Relaxed structures from a DFT study of H2 adsorbed on TiN(111), with a full layer of O in the places of the next N, and H on one O in three

They can include metastable forms and reference structures, such as a clean host or a free molecule. Learned potentials proposed many of the starting structures, and made any amorphous part.

A slab (H6N36O24Ti48), relaxed in r2SCAN+rVV10 with the first 48 atoms held:
114
Lattice="10.3475 0 0 -5.1737 8.9612 0 0 0 27" pbc="T T F"
O 1.725 0 5
O 6.898 0 5
O -0.862 1.494 5
O 4.311 1.494 5
O 1.725 2.987 5
O 6.898 2.987 5
O -0.862 4.481 5
O 4.311 4.481 5
O -3.449 5.974 5
O 1.725 5.974 5
O -0.862 7.468 5
O 4.311 7.468 5
Ti 3.449 0 5.95
Ti 8.623 0 5.95
Ti 0.862 1.494 5.95
Ti 6.036 1.494 5.95
Ti -1.725 2.987 5.95
Ti 3.449 2.987 5.95
Ti 0.862 4.481 5.95
Ti 6.036 4.481 5.95
Ti -1.725 5.974 5.95
Ti 3.449 5.974 5.95
Ti -4.311 7.468 5.95
Ti 0.862 7.468 5.95
N 0 0 7.17
N 5.174 0 7.17
N 2.587 1.494 7.17
N 7.761 1.494 7.17
N 0 2.987 7.17
N 5.174 2.987 7.17
N -2.587 4.481 7.17
N 2.587 4.481 7.17
N 0 5.974 7.17
N 5.174 5.974 7.17
N -2.587 7.468 7.17
N 2.587 7.468 7.17
Ti 1.725 0 8.389
Ti 6.898 0 8.389
Ti -0.862 1.494 8.389
Ti 4.311 1.494 8.389
Ti 1.725 2.987 8.389
Ti 6.898 2.987 8.389
Ti -0.862 4.481 8.389
Ti 4.311 4.481 8.389
Ti -3.449 5.974 8.389
Ti 1.725 5.974 8.389
Ti -0.862 7.468 8.389
Ti 4.311 7.468 8.389
N 0.861 1.498 9.616
N 6.034 1.498 9.616
N -1.72 2.988 9.616
N 3.453 2.988 9.616
N 0.86 4.477 9.614
N 6.034 4.477 9.614
N -1.726 5.978 9.616
N 3.448 5.978 9.616
N -4.307 7.468 9.616
N 0.867 7.468 9.616
N -1.727 8.958 9.613
N 3.447 8.958 9.614
Ti 5.174 -0.001 10.838
Ti 2.586 1.493 10.838
Ti 7.76 1.493 10.838
Ti -2.587 4.48 10.838
Ti 2.587 4.48 10.838
Ti -0.001 5.973 10.838
Ti 5.173 5.974 10.838
Ti -5.174 8.96 10.838
Ti 0.001 2.989 10.857
Ti 5.175 2.989 10.857
Ti -2.586 7.47 10.857
Ti 2.588 7.47 10.857
N -0.858 1.502 12.069
N 4.316 1.502 12.068
N 1.712 2.987 12.07
N 6.886 2.987 12.07
N -0.856 4.47 12.07
N 4.318 4.469 12.07
N -3.445 5.983 12.069
N 1.729 5.982 12.068
N -0.875 7.467 12.069
N 4.299 7.468 12.07
N -3.443 8.95 12.069
N 1.731 8.95 12.069
Ti 6.077 1.424 13.25
Ti 0.781 7.468 13.249
Ti 3.488 0.07 13.254
Ti 8.664 0.071 13.258
Ti 0.904 1.423 13.251
Ti 3.368 2.987 13.251
Ti 8.542 2.987 13.25
Ti 0.903 4.552 13.258
Ti 6.077 4.552 13.258
Ti -1.684 5.904 13.251
Ti 3.49 5.904 13.25
Ti 5.955 7.468 13.253
O 2.586 1.49 14.272
O 7.759 1.49 14.272
O 2.585 4.478 14.272
O 7.759 4.478 14.272
O -0.002 5.972 14.272
O 5.172 5.971 14.272
O -0.002 8.958 14.274
O 5.172 8.959 14.272
O -0.002 2.984 14.384
O 5.172 2.984 14.384
O -2.588 7.465 14.381
O 2.585 7.464 14.384
H -0.005 2.979 15.346
H 5.168 2.98 15.346
H -2.567 7.472 15.344
H 2.583 7.457 15.346
H -0.858 8.284 16.544
H -1.207 8.07 17.167

A slab (H6N36O24Ti48), relaxed in r2SCAN+rVV10 with the first 48 atoms held:
114
Lattice="10.3475 0 0 -5.1737 8.9612 0 0 0 27" pbc="T T F"
O 1.725 0 5
O 6.898 0 5
O -0.862 1.494 5
O 4.311 1.494 5
O 1.725 2.987 5
O 6.898 2.987 5
O -0.862 4.481 5
O 4.311 4.481 5
O -3.449 5.974 5
O 1.725 5.974 5
O -0.862 7.468 5
O 4.311 7.468 5
Ti 3.449 0 5.95
Ti 8.623 0 5.95
Ti 0.862 1.494 5.95
Ti 6.036 1.494 5.95
Ti -1.725 2.987 5.95
Ti 3.449 2.987 5.95
Ti 0.862 4.481 5.95
Ti 6.036 4.481 5.95
Ti -1.725 5.974 5.95
Ti 3.449 5.974 5.95
Ti -4.311 7.468 5.95
Ti 0.862 7.468 5.95
N 0 0 7.17
N 5.174 0 7.17
N 2.587 1.494 7.17
N 7.761 1.494 7.17
N 0 2.987 7.17
N 5.174 2.987 7.17
N -2.587 4.481 7.17
N 2.587 4.481 7.17
N 0 5.974 7.17
N 5.174 5.974 7.17
N -2.587 7.468 7.17
N 2.587 7.468 7.17
Ti 1.725 0 8.389
Ti 6.898 0 8.389
Ti -0.862 1.494 8.389
Ti 4.311 1.494 8.389
Ti 1.725 2.987 8.389
Ti 6.898 2.987 8.389
Ti -0.862 4.481 8.389
Ti 4.311 4.481 8.389
Ti -3.449 5.974 8.389
Ti 1.725 5.974 8.389
Ti -0.862 7.468 8.389
Ti 4.311 7.468 8.389
N 0.861 1.498 9.616
N 6.034 1.498 9.616
N -1.72 2.988 9.616
N 3.453 2.988 9.616
N 0.86 4.477 9.614
N 6.034 4.477 9.614
N -1.726 5.978 9.616
N 3.448 5.978 9.616
N -4.307 7.468 9.616
N 0.866 7.468 9.616
N -1.727 8.958 9.614
N 3.447 8.958 9.614
Ti 5.173 -0.001 10.838
Ti 2.586 1.493 10.838
Ti 7.76 1.493 10.838
Ti 2.586 4.48 10.838
Ti 7.76 4.48 10.838
Ti -0.001 5.973 10.838
Ti 5.173 5.974 10.838
Ti -5.174 8.96 10.838
Ti 0.001 2.989 10.857
Ti 5.175 2.989 10.857
Ti -2.586 7.47 10.857
Ti 2.588 7.469 10.857
N -0.858 1.502 12.068
N 4.316 1.501 12.068
N 1.711 2.987 12.07
N 6.885 2.987 12.069
N -0.856 4.47 12.07
N 4.318 4.47 12.069
N -3.445 5.982 12.069
N 1.729 5.982 12.068
N -0.875 7.468 12.07
N 4.299 7.468 12.069
N -3.443 8.95 12.07
N 1.731 8.95 12.07
Ti 3.369 2.987 13.25
Ti 8.542 2.987 13.25
Ti 3.489 5.905 13.248
Ti 0.781 7.468 13.25
Ti 3.49 0.071 13.258
Ti 8.664 0.071 13.256
Ti 0.903 1.423 13.25
Ti 6.076 1.425 13.251
Ti 0.904 4.552 13.257
Ti 6.077 4.551 13.258
Ti -1.684 5.904 13.25
Ti 5.954 7.467 13.251
O 2.586 1.491 14.271
O 7.76 1.49 14.271
O 2.587 4.479 14.274
O 7.759 4.478 14.271
O -0.001 5.971 14.272
O 5.17 5.97 14.273
O -0.002 8.958 14.272
O 5.172 8.958 14.272
O -0.001 2.984 14.383
O 5.172 2.985 14.381
O -2.589 7.464 14.384
O 2.585 7.466 14.383
H -0.005 2.978 15.346
H 5.157 2.999 15.344
H -2.592 7.459 15.346
H 2.579 7.468 15.346
H 4.09 4.403 16.613
H 4.362 4.099 17.237

A slab (H6N36O24Ti48), relaxed in r2SCAN+rVV10 with the first 48 atoms held:
114
Lattice="10.3475 0 0 -5.1737 8.9612 0 0 0 27" pbc="T T F"
O 1.725 0 5
O 6.898 0 5
O -0.862 1.494 5
O 4.311 1.494 5
O 1.725 2.987 5
O 6.898 2.987 5
O -0.862 4.481 5
O 4.311 4.481 5
O -3.449 5.974 5
O 1.725 5.974 5
O -0.862 7.468 5
O 4.311 7.468 5
Ti 3.449 0 5.95
Ti 8.623 0 5.95
Ti 0.862 1.494 5.95
Ti 6.036 1.494 5.95
Ti -1.725 2.987 5.95
Ti 3.449 2.987 5.95
Ti 0.862 4.481 5.95
Ti 6.036 4.481 5.95
Ti -1.725 5.974 5.95
Ti 3.449 5.974 5.95
Ti -4.311 7.468 5.95
Ti 0.862 7.468 5.95
N 0 0 7.17
N 5.174 0 7.17
N 2.587 1.494 7.17
N 7.761 1.494 7.17
N 0 2.987 7.17
N 5.174 2.987 7.17
N -2.587 4.481 7.17
N 2.587 4.481 7.17
N 0 5.974 7.17
N 5.174 5.974 7.17
N -2.587 7.468 7.17
N 2.587 7.468 7.17
Ti 1.725 0 8.389
Ti 6.898 0 8.389
Ti -0.862 1.494 8.389
Ti 4.311 1.494 8.389
Ti 1.725 2.987 8.389
Ti 6.898 2.987 8.389
Ti -0.862 4.481 8.389
Ti 4.311 4.481 8.389
Ti -3.449 5.974 8.389
Ti 1.725 5.974 8.389
Ti -0.862 7.468 8.389
Ti 4.311 7.468 8.389
N 0.861 1.498 9.616
N 6.034 1.498 9.616
N -1.72 2.988 9.616
N 3.453 2.988 9.616
N 0.86 4.477 9.614
N 6.034 4.477 9.613
N -1.726 5.978 9.616
N 3.447 5.978 9.616
N -4.307 7.468 9.616
N 0.866 7.468 9.616
N -1.727 8.958 9.614
N 3.447 8.958 9.613
Ti 5.174 -0.001 10.838
Ti 2.586 1.493 10.838
Ti 7.76 1.493 10.838
Ti 2.586 4.48 10.838
Ti 7.76 4.479 10.838
Ti -0.001 5.973 10.838
Ti 5.173 5.973 10.838
Ti -5.174 8.96 10.838
Ti 0.001 2.989 10.857
Ti 5.175 2.989 10.857
Ti -2.585 7.47 10.857
Ti 2.588 7.47 10.857
N -0.857 1.501 12.067
N 4.316 1.502 12.068
N 1.712 2.987 12.07
N 6.885 2.987 12.069
N -0.855 4.47 12.069
N 4.318 4.47 12.07
N -3.444 5.983 12.069
N 1.729 5.982 12.069
N -0.875 7.468 12.07
N 4.299 7.468 12.069
N -3.443 8.95 12.07
N 1.731 8.95 12.069
Ti 6.077 1.424 13.25
Ti 8.544 2.989 13.246
Ti 3.491 0.071 13.258
Ti 8.664 0.071 13.256
Ti 0.903 1.424 13.251
Ti 3.368 2.987 13.25
Ti 0.904 4.552 13.26
Ti 6.078 4.552 13.258
Ti -1.684 5.904 13.251
Ti 3.49 5.904 13.25
Ti 0.781 7.468 13.25
Ti 5.955 7.469 13.25
O 2.586 1.49 14.272
O 7.76 1.49 14.274
O 2.586 4.478 14.272
O 7.759 4.477 14.272
O -0.002 5.971 14.272
O 5.172 5.971 14.272
O -0.002 8.959 14.272
O 5.171 8.959 14.272
O -0.002 2.984 14.381
O 5.172 2.984 14.384
O -2.589 7.465 14.384
O 2.585 7.465 14.384
H -0.031 2.966 15.343
H 5.168 2.98 15.346
H -2.592 7.459 15.346
H 2.583 7.458 15.346
H 8.724 1.995 16.549
H -1.265 2.21 17.167

A slab (H6N36O24Ti48), relaxed in rev-vdW-DF2 with the first 48 atoms held:
114
Lattice="10.362 0 0 -5.181 8.9737 0 0 0 27.0378" pbc="T T F"
O 1.727 0 5.007
O 6.908 0 5.007
O -0.863 1.496 5.007
O 4.317 1.496 5.007
O 1.727 2.991 5.007
O 6.908 2.991 5.007
O -0.863 4.487 5.007
O 4.317 4.487 5.007
O -3.454 5.982 5.007
O 1.727 5.982 5.007
O -0.863 7.479 5.007
O 4.317 7.479 5.007
Ti 3.454 0 5.958
Ti 8.635 0 5.958
Ti 0.863 1.496 5.958
Ti 6.045 1.496 5.958
Ti -1.727 2.991 5.958
Ti 3.454 2.991 5.958
Ti 0.863 4.487 5.958
Ti 6.045 4.487 5.958
Ti -1.727 5.982 5.958
Ti 3.454 5.982 5.958
Ti -4.317 7.479 5.958
Ti 0.863 7.479 5.958
N 0 0 7.18
N 5.181 0 7.18
N 2.591 1.496 7.18
N 7.772 1.496 7.18
N 0 2.991 7.18
N 5.181 2.991 7.18
N -2.591 4.487 7.18
N 2.591 4.487 7.18
N 0 5.982 7.18
N 5.181 5.982 7.18
N -2.591 7.479 7.18
N 2.591 7.479 7.18
Ti 1.727 0 8.401
Ti 6.908 0 8.401
Ti -0.863 1.496 8.401
Ti 4.317 1.496 8.401
Ti 1.727 2.991 8.401
Ti 6.908 2.991 8.401
Ti -0.863 4.487 8.401
Ti 4.317 4.487 8.401
Ti -3.454 5.982 8.401
Ti 1.727 5.982 8.401
Ti -0.863 7.479 8.401
Ti 4.317 7.479 8.401
N 0.862 1.5 9.629
N 6.043 1.5 9.629
N -1.723 2.992 9.629
N 3.458 2.992 9.629
N 0.861 4.484 9.627
N 6.042 4.484 9.627
N -1.729 5.987 9.629
N 3.452 5.987 9.629
N -4.313 7.479 9.629
N 0.868 7.479 9.629
N -1.729 8.97 9.627
N 3.452 8.97 9.627
Ti 0 0 10.852
Ti 5.181 0 10.853
Ti 2.59 1.496 10.853
Ti 7.771 1.495 10.853
Ti 0.001 2.993 10.872
Ti 5.182 2.994 10.872
Ti -2.59 4.486 10.853
Ti 2.591 4.487 10.852
Ti -0.001 5.982 10.853
Ti 5.18 5.982 10.852
Ti -2.589 7.48 10.872
Ti 2.592 7.48 10.872
N -0.859 1.504 12.083
N 4.322 1.504 12.083
N 1.714 2.992 12.084
N 6.895 2.992 12.084
N -0.857 4.476 12.085
N 4.324 4.476 12.084
N -3.449 5.99 12.082
N 1.732 5.991 12.083
N -0.876 7.478 12.084
N 4.304 7.478 12.083
N -3.447 8.964 12.083
N 1.734 8.963 12.084
Ti 3.495 0.07 13.275
Ti 8.676 0.071 13.274
Ti 0.904 1.426 13.266
Ti 6.085 1.427 13.268
Ti 3.373 2.991 13.267
Ti 8.555 2.992 13.267
Ti 0.905 4.558 13.274
Ti 6.085 4.559 13.274
Ti -1.686 5.914 13.27
Ti 3.495 5.913 13.268
Ti 0.783 7.479 13.267
Ti 5.966 7.478 13.263
O 2.588 1.493 14.298
O 7.771 1.493 14.298
O 2.589 4.485 14.298
O 7.769 4.484 14.298
O -0.001 5.98 14.298
O 5.18 5.981 14.297
O -0.002 8.972 14.298
O 5.18 8.971 14.3
O -0.001 2.989 14.408
O 5.179 2.989 14.408
O -2.593 7.476 14.405
O 2.589 7.476 14.409
H -0.003 2.986 15.381
H 5.176 2.984 15.381
H -2.62 7.483 15.378
H 2.584 7.469 15.381
H -4.225 8.424 16.666
H -3.851 8.188 17.277

A slab (H6N36O24Ti48), relaxed in vdW-DF2 with the first 48 atoms held:
114
Lattice="10.6041 0 0 -5.3021 9.1834 0 0 0 27.6696" pbc="T T F"
O 1.768 0 5.124
O 7.069 0 5.124
O -0.883 1.531 5.124
O 4.418 1.531 5.124
O 1.768 3.061 5.124
O 7.069 3.061 5.124
O -0.883 4.592 5.124
O 4.418 4.592 5.124
O -3.535 6.122 5.124
O 1.768 6.122 5.124
O -0.883 7.653 5.124
O 4.418 7.653 5.124
Ti 3.534 0 6.098
Ti 8.837 0 6.098
Ti 0.883 1.531 6.098
Ti 6.186 1.531 6.098
Ti -1.768 3.061 6.098
Ti 3.534 3.061 6.098
Ti 0.883 4.592 6.098
Ti 6.186 4.592 6.098
Ti -1.768 6.122 6.098
Ti 3.534 6.122 6.098
Ti -4.418 7.653 6.098
Ti 0.883 7.653 6.098
N 0 0 7.348
N 5.302 0 7.348
N 2.651 1.531 7.348
N 7.953 1.531 7.348
N 0 3.061 7.348
N 5.302 3.061 7.348
N -2.651 4.592 7.348
N 2.651 4.592 7.348
N 0 6.122 7.348
N 5.302 6.122 7.348
N -2.651 7.653 7.348
N 2.651 7.653 7.348
Ti 1.768 0 8.597
Ti 7.069 0 8.597
Ti -0.883 1.531 8.597
Ti 4.418 1.531 8.597
Ti 1.768 3.061 8.597
Ti 7.069 3.061 8.597
Ti -0.883 4.592 8.597
Ti 4.418 4.592 8.597
Ti -3.535 6.122 8.597
Ti 1.768 6.122 8.597
Ti -0.883 7.653 8.597
Ti 4.418 7.653 8.597
N 0.882 1.536 9.852
N 6.184 1.536 9.852
N -1.762 3.062 9.853
N 3.54 3.062 9.852
N 0.881 4.588 9.851
N 6.183 4.588 9.851
N -1.769 6.127 9.852
N 3.533 6.127 9.852
N -4.413 7.654 9.852
N 0.889 7.654 9.852
N -1.77 9.179 9.851
N 3.532 9.179 9.85
Ti 0 0 11.097
Ti 5.302 0 11.097
Ti 2.65 1.53 11.097
Ti 7.952 1.53 11.098
Ti 0.002 3.064 11.131
Ti 5.304 3.064 11.131
Ti -2.651 4.591 11.098
Ti 2.651 4.591 11.097
Ti -0.001 6.122 11.097
Ti 5.301 6.122 11.097
Ti -2.649 7.656 11.131
Ti 2.653 7.656 11.132
N -0.88 1.538 12.364
N 4.422 1.538 12.365
N 1.757 3.062 12.366
N 7.059 3.062 12.366
N -0.878 4.583 12.366
N 4.424 4.583 12.366
N -3.53 6.129 12.364
N 1.771 6.129 12.365
N -0.895 7.653 12.366
N 4.407 7.653 12.365
N -3.529 9.175 12.365
N 1.773 9.175 12.366
Ti 3.583 0.082 13.588
Ti 8.885 0.083 13.587
Ti 0.931 1.451 13.578
Ti 6.234 1.451 13.58
Ti 3.441 3.062 13.579
Ti 8.744 3.063 13.579
Ti 0.932 4.675 13.587
Ti 6.233 4.676 13.588
Ti -1.719 6.043 13.582
Ti 3.583 6.043 13.58
Ti 0.791 7.655 13.579
Ti 6.095 7.654 13.574
O 2.649 1.528 14.607
O 7.953 1.528 14.607
O 2.649 4.59 14.607
O 7.951 4.59 14.607
O 0 6.12 14.607
O 5.301 6.121 14.607
O -0.002 9.182 14.607
O 5.301 9.182 14.609
O -0.001 3.059 14.722
O 5.301 3.059 14.722
O -2.653 7.651 14.719
O 2.65 7.651 14.723
H -0.003 3.056 15.693
H 5.298 3.054 15.692
H 2.646 7.645 15.693
H -2.675 7.659 15.69
H -4.299 8.73 16.987
H -3.922 8.527 17.589
